Relaxed surfaces of CaNi2GeAs (I4mm)

Miller indices refer to the conventional cell with roughly a = 4.1 Å, c = 10.0 Å. A slab's termination, or an adsorbate's site, needn't be the most stable one. Unless it was free, the lattice is the bulk crystal's, which may come from another functional.

A (103) slab (6 As, 6 Ca, 6 Ge and 12 Ni atoms), relaxed in r2SCAN with the first 10 atoms held:
30
Lattice="4.0497 0 0 -2.0248 7.8474 0 0 0 29.1209" pbc="T T F"
Ni 0 3.151 12.638
As 0 0.834 13.002
Ca 0 6.296 13.284
Ge 2.025 3.893 13.544
Ni 2.025 1.584 13.919
Ni 0 0.016 15.201
As 2.025 5.546 15.566
Ca 0 3.161 15.848
Ge 2.025 0.758 16.108
Ni 0 6.296 16.483
Ni 2.025 1.401 7.937
As 0 6.975 7.921
Ge 0 2.364 8.218
Ca 2.025 4.739 8.206
Ni 0 0.01 8.71
Ni 0 6.19 10.143
As 0 3.881 10.403
Ca 2.025 1.55 10.725
Ge 2.025 7.002 10.939
Ni 2.025 4.677 11.335
Ni 2.025 4.737 17.786
As 2.025 2.406 18.182
Ca 0 0.023 18.387
Ge 0 5.524 18.696
Ni 0 3.214 18.983
Ni 2.025 1.506 20.39
Ca 2.025 4.698 20.917
As 0 7.005 20.894
Ni 0 0.111 21.188
Ge 0 2.394 21.183

A (001) slab (3 As, 3 Ca, 3 Ge and 6 Ni atoms), relaxed in r2SCAN with the first 5 atoms held:
15
Lattice="4.0497 0 0 0 4.0497 0 0 0 28.6045" pbc="T T F"
Ca 2.025 2.025 12.478
As 0 0 13.77
Ni 2.025 0 14.955
Ni 0 2.025 14.955
Ge 2.025 2.025 16.126
Ca 0 0 7.819
As 2.025 2.025 8.692
Ni 2.025 0 10.005
Ni 0 2.025 10.005
Ge 0 0 11.192
Ca 0 0 17.433
As 2.025 2.025 18.784
Ni 2.025 0 19.922
Ni 0 2.025 19.922
Ge 0 0 21.056

A (105) slab (6 As, 6 Ca, 6 Ge and 12 Ni atoms), relaxed in r2SCAN with the first 12 atoms held:
30
Lattice="4.0497 0 0 -2.0248 11.2774 0 0 0 25.4313" pbc="T T F"
Ge 0 1.611 10.785
Ca 2.025 4.01 11.078
As 0 6.397 11.346
Ni 0 8.737 11.518
Ni 2.025 6.919 12.41
Ge 2.025 9.253 12.569
Ca 2.025 0.374 12.862
As 0 2.761 13.13
Ni 0 5.101 13.302
Ni 2.025 3.283 14.194
Ge 2.025 5.617 14.353
Ca 0 8.016 14.646
Ca 0 0.155 7.79
As 2.025 2.265 7.866
Ni 2.025 4.505 8.352
Ni 0 2.995 8.803
Ge 0 5.371 8.874
Ca 2.025 7.629 9.392
As 0 9.909 9.407
Ni 2.025 0.933 9.874
Ni 2.025 10.507 10.609
As 2.025 10.385 14.973
Ni 0 1.465 15.104
Ni 0 11.024 15.872
Ge 2.025 2.03 16.179
Ca 0 4.354 16.37
As 2.025 6.563 16.885
Ni 2.025 8.935 16.857
Ni 0 7.435 17.403
Ge 0 9.68 17.724

A (102) slab (7 As, 7 Ca, 7 Ge and 14 Ni atoms), relaxed in r2SCAN with the first 12 atoms held:
35
Lattice="4.0497 0 0 0 12.819 0 0 0 26.0063" pbc="T T F"
Ge 0 0.276 11.389
As 2.025 9.989 11.47
Ni 0 4.498 12.218
Ca 0 7.708 12.223
Ni 0 10.907 12.218
As 0 2.3 13.039
Ge 2.025 5.406 12.959
Ca 2.025 0.019 13.792
Ni 2.025 3.218 13.788
Ni 2.025 9.628 13.788
Ge 0 10.536 14.528
As 2.025 7.43 14.609
Ca 2.025 5.177 7.792
Ni 2.025 1.841 7.985
Ge 0 2.863 8.009
As 2.025 12.419 8.365
Ni 0 0.633 9.012
Ca 0 10.303 9.135
Ni 0 6.953 9.392
Ge 2.025 7.987 9.529
As 0 4.747 9.928
Ni 2.025 5.822 10.62
Ca 2.025 2.563 10.674
Ni 2.025 12.191 10.699
Ca 0 5.131 15.342
Ni 0 8.341 15.286
Ni 0 1.905 15.418
Ge 2.025 2.932 16.124
As 0 12.475 16.369
Ni 2.025 0.678 16.475
Ca 2.025 10.254 16.871
Ni 2.025 7.011 16.965
Ge 0 8.017 17.6
As 2.025 4.798 17.844
Ni 0 5.791 18.046
